Relaxed point defects in In4Te3Se (P2/c)

Each is one defect in a periodic cell, named by the atoms that it adds and removes. Nearby atoms may have rearranged, and its site needn't be the most stable one. Unless it was free, the lattice is the bulk crystal's, which may come from another functional.

One In vacancy (In23Se6Te18), relaxed in r2SCAN+rVV10:
47
Lattice="-7.4671 8.6446 -0.0344 2.5602 8.6446 -7.0286 -12.374 0 -7.0974" pbc="T T T"
Te -10.458 9.736 -12.381
Se -14.172 11.9 -12.352
Te -14.227 16.208 -12.428
In -12.934 9.776 -10.67
In -5.552 9.81 -10.704
In -9.116 11.929 -10.678
In -13.101 14.056 -10.659
In -9.237 7.528 -10.596
In -16.602 11.911 -10.627
Se -8.006 5.378 -8.87
Te -11.746 7.551 -8.862
Te -15.469 9.744 -8.886
Te -8.017 9.739 -8.859
Te -11.752 11.909 -8.885
Se -7.972 14.017 -8.867
Te -11.717 3.199 -8.822
Te -4.282 7.563 -8.845
Te -4.278 11.898 -8.836
In -14.286 7.525 -7.172
In -14.31 3.259 -7.072
In -6.915 3.287 -7.061
In -10.403 5.304 -7.097
In -6.787 7.491 -7.135
In -6.878 11.936 -7.064
In -10.403 14.002 -7.115
In -2.946 13.992 -7.079
In -6.755 16.152 -7.108
In -10.511 9.809 -7.043
In -3.023 9.766 -6.984
Te -13.031 5.39 -5.35
Te -5.56 5.388 -5.295
Te -9.273 7.537 -5.313
Te -1.794 7.539 -5.252
Te -13.032 9.733 -5.344
Te -5.549 9.729 -5.303
Se -9.266 11.9 -5.293
Te -5.553 14.012 -5.291
Se -9.236 3.389 -5.234
In -4.217 3.297 -3.562
In -8.037 9.759 -3.576
In -8.124 5.388 -3.508
In -11.779 7.492 -3.523
In -4.312 7.504 -3.459
In -0.635 5.268 -3.433
Te -3.089 1.094 -1.776
Se -3.091 5.372 -1.771
Te -6.83 7.531 -1.78
